Relaxed crystal structures

ZnBeSe2 (P41212), relaxed in r2SCAN+rVV10:
{"group": "P4_12_12", "cell": {"a": 6.526, "c": 7.688}, "sites": [["Zn", "4a", 0.8275, 0.8275, 0], ["Be", "4a", 0.1734, 0.1734, 0], ["Se", "8b", 0.3273, 0.2944, 0.7653]]}

ZnBeSe2 (P-4m2), relaxed in r2SCAN+rVV10:
{"group": "P-4m2", "cell": {"a": 3.799, "c": 109.077}, "sites": [["Se", "1a", 0, 0, 0], ["Zn", "2g", 0, 0.5, 0.0136], ["Se", "2f", 0.5, 0.5, 0.0273], ["Zn", "2g", 0, 0.5, -0.0409], ["Se", "2e", 0, 0, 0.0546], ["Zn", "2g", 0, 0.5, 0.0682], ["Se", "2f", 0.5, 0.5, 0.0818], ["Zn", "2g", 0, 0.5, -0.0955], ["Se", "2e", 0, 0, 0.1091], ["Zn", "2g", 0, 0.5, 0.1228], ["Se", "2f", 0.5, 0.5, 0.1364], ["Zn", "2g", 0, 0.5, -0.15], ["Se", "2e", 0, 0, 0.1637], ["Zn", "2g", 0, 0.5, 0.1773], ["Se", "2f", 0.5, 0.5, 0.1909], ["Zn", "2g", 0, 0.5, -0.2046], ["Se", "2e", 0, 0, 0.2182], ["Zn", "2g", 0, 0.5, 0.2319], ["Se", "2f", 0.5, 0.5, 0.2455], ["Zn", "2g", 0, 0.5, -0.2591], ["Se", "2e", 0, 0, 0.2729], ["Be", "2g", 0, 0.5, 0.2841], ["Se", "2f", 0.5, 0.5, 0.2954], ["Be", "2g", 0, 0.5, -0.3068], ["Se", "2e", 0, 0, 0.3182], ["Be", "2g", 0, 0.5, 0.3295], ["Se", "2f", 0.5, 0.5, 0.3409], ["Be", "2g", 0, 0.5, -0.3523], ["Se", "2e", 0, 0, 0.3636], ["Be", "2g", 0, 0.5, 0.375], ["Se", "2f", 0.5, 0.5, 0.3864], ["Be", "2g", 0, 0.5, -0.3977], ["Se", "2e", 0, 0, 0.4091], ["Be", "2g", 0, 0.5, 0.4204], ["Se", "2f", 0.5, 0.5, 0.4318], ["Be", "2g", 0, 0.5, -0.4432], ["Se", "2e", 0, 0, 0.4545], ["Be", "2g", 0, 0.5, 0.4659], ["Se", "2f", 0.5, 0.5, 0.4773], ["Be", "2g", 0, 0.5, -0.4886], ["Se", "1d", 0, 0, 0.5]]}

ZnBeSe2 (Pca21), relaxed in r2SCAN+rVV10:
{"group": "Pca2_1", "cell": {"a": 6.56, "b": 7.642, "c": 12.483}, "sites": [["Zn", "4a", 0.9142, 0.3754, 0], ["Be", "4a", 0.9086, 0.8751, -0.0001], ["Zn", "4a", 0.2467, 0.8739, 0.2506], ["Be", "4a", 0.2477, 0.3753, 0.2499], ["Se", "4a", 0.9247, 0.391, 0.1949], ["Se", "4a", 0.9, 0.8597, 0.18], ["Se", "4a", 0.2415, 0.36, 0.4286], ["Se", "4a", 0.2657, 0.8893, 0.4454]]}
